Relaxed point defects in Sr7Nb6O21 (R-3)

Each is one defect in a periodic cell, named by the atoms that it adds and removes. Nearby atoms may have rearranged, and its site needn't be the most stable one. Unless it was free, the lattice is the bulk crystal's, which may come from another functional.

One O vacancy (Nb18O62Sr21), relaxed in r2SCAN:
101
Lattice="-8.5183 4.9181 0 0 9.8361 0 -2.8394 -1.6394 -16.1768" pbc="T T T"
O -9.975 5.689 -16.161
O -2.94 3.205 -16.054
O -4.298 5.711 -16.141
O -8.636 3.172 -15.995
O -5.752 8.101 -16.037
Nb -8.529 4.927 -14.985
Nb -2.829 4.935 -15.005
Nb -5.659 9.846 -15.035
O -5.675 1.787 -14.052
O -8.462 6.697 -14.022
O -2.754 6.727 -13.994
Sr -2.88 1.668 -13.909
O -9.815 9.14 -13.894
O -6.998 4.233 -13.844
Sr -5.688 6.52 -13.783
O -6.999 9.075 -13.751
O -4.158 9.186 -13.801
O -4.163 4.158 -13.691
Sr -8.538 11.498 -13.74
O -9.885 4.263 -13.592
Nb -8.447 8.234 -12.729
Nb -5.654 3.265 -12.649
Nb -2.836 8.192 -12.613
O -4.39 7.274 -11.771
O -10.121 7.39 -11.793
O -4.372 2.121 -11.666
O -7.241 2.461 -11.723
O -7.164 7.196 -11.594
O -8.401 9.774 -11.511
Sr -5.708 9.792 -11.455
O -10.032 12.112 -11.547
O -5.598 4.773 -11.413
Sr -8.368 4.863 -11.282
Sr -2.84 4.985 -11.298
O -3.009 -0.175 -11.11
Nb -2.671 1.708 -10.432
Nb -5.63 6.598 -10.177
Nb -8.436 11.434 -10.163
O -3.256 3.15 -9.425
O -8.68 3.279 -9.361
O -4.07 5.971 -9.35
O -9.763 6.057 -9.399
O -5.679 8.315 -9.402
O -6.808 10.919 -9.369
O -6.962 5.673 -9.259
O -9.736 10.396 -9.299
Sr -5.749 3.387 -8.788
Sr -2.756 8.071 -8.829
Sr -8.398 8.193 -8.782
Sr -2.81 4.872 -7.383
Sr -8.553 4.974 -7.36
Sr -5.731 9.798 -7.201
O -2.602 9.859 -6.993
O -4.461 2.149 -6.898
O -1.597 2.719 -6.84
O -5.315 4.926 -6.823
O -7.238 7.149 -6.808
O -1.606 7.105 -6.815
O -4.425 7.669 -6.782
O -8.198 9.859 -6.834
O -7.311 12.635 -6.78
Nb -2.881 1.612 -6.054
Nb -5.667 6.545 -5.983
Nb -8.542 11.489 -5.986
Sr -5.694 3.27 -4.886
Sr -8.552 8.179 -4.889
Sr -2.85 8.198 -4.878
O -4.18 10.434 -4.654
O -1.396 0.927 -4.625
O -7.022 5.506 -4.621
O -1.333 5.514 -4.602
O -7.038 10.833 -4.571
O -3.109 3.243 -4.542
O -4.226 5.938 -4.514
O -5.946 8.16 -4.498
O -8.787 13.041 -4.473
Nb -8.532 4.926 -3.53
Nb -2.85 4.927 -3.523
Nb -5.691 9.853 -3.519
Sr -2.855 1.644 -2.478
O -8.384 6.627 -2.429
Sr -5.699 6.564 -2.443
O -2.663 6.606 -2.377
Sr -8.534 11.483 -2.44
O -5.515 11.542 -2.404
O -7.17 4.091 -2.272
O -1.507 4.055 -2.287
O -4.319 9 -2.285
O -4.285 4.31 -2.191
O -7.117 9.226 -2.203
O -1.439 9.221 -2.192
Nb -8.53 8.197 -1.166
Nb -5.694 3.279 -1.141
Nb -2.855 8.189 -1.14
O -1.423 2.33 -0.112
O -4.296 7.236 -0.117
O -7.132 12.17 -0.13
Sr -2.864 4.945 -0.032
Sr -0.014 9.834 -0.033
Sr -5.68 9.859 -0.043
O -4.282 12.234 -0.019
